Relaxed point defects in HgZn3O4 (Pmn21)

Each is one defect in a periodic cell, named by the atoms that it adds and removes. Nearby atoms may have rearranged, and its site needn't be the most stable one. Unless it was free, the lattice is the bulk crystal's, which may come from another functional.

O in place of one Hg atom (Hg7O33Zn24, charge +2), loosely relaxed in r2SCAN:
64
Lattice="6.6764 5.7789 -5.4103 6.6764 -5.7789 -5.4103 -6.6764 5.7789 -5.4103" pbc="T T T"
O 5.123 3.758 -14.284
O 8.233 3.757 -14.284
Zn 6.678 4.57 -13.535
Hg 3.28 4.813 -13.467
O 4.839 2.032 -11.567
O 8.511 2.033 -11.567
O 6.676 4.591 -11.61
O 1.84 7.836 -11.564
O 1.844 2.027 -11.526
O 3.323 4.88 -11.191
Hg 6.675 0.936 -10.822
Zn 3.314 1.005 -10.828
Zn 10.038 1.005 -10.83
Zn 1.64 3.82 -10.839
Zn 4.987 3.846 -10.818
Zn 8.364 3.846 -10.818
Hg -0.001 6.747 -10.815
Zn 3.335 6.823 -10.798
Zn 1.681 9.676 -10.837
O 0.018 0.907 -10.297
O 0.008 0.892 -8.987
O 5.179 -2.07 -8.863
O 8.175 -2.07 -8.859
O 3.39 1.171 -8.86
O 9.965 1.171 -8.862
O -1.504 3.797 -8.872
O 1.506 3.795 -8.87
O 5.193 3.775 -8.855
O 8.16 3.776 -8.855
O 3.375 7.006 -8.836
O 6.677 0.906 -8.515
O 0 6.714 -8.5
Zn -1.843 2.06 -8.153
Hg 3.399 -0.967 -8.055
Zn 6.676 -1.03 -8.131
Zn 5.047 1.958 -8.115
Zn 8.308 1.958 -8.116
Zn 1.847 2.06 -8.147
Zn 0.001 4.78 -8.089
Hg 3.373 4.873 -8.112
Zn -1.68 7.716 -8.12
Zn 1.682 7.715 -8.121
Zn 6.676 4.795 -8.023
O 6.676 -1.163 -6.161
O -1.816 1.996 -6.226
O 1.814 1.996 -6.221
O 4.835 2.057 -6.153
O 4.824 -3.75 -6.123
O 0 4.57 -6.132
O 6.674 4.56 -6.111
O 3.351 -0.897 -5.78
O -3.306 4.858 -5.812
O 3.303 4.857 -5.811
Zn 5.035 -1.962 -5.431
Hg -0.003 0.944 -5.388
Zn 3.34 1.044 -5.386
Zn -1.675 3.809 -5.41
Zn 1.673 3.809 -5.407
Zn 4.992 3.897 -5.427
O 3.301 1.228 -3.423
O 0.001 0.901 -3.147
Hg 3.306 -0.906 -2.703
Zn -1.605 1.918 -2.612
Zn 1.605 1.919 -2.609
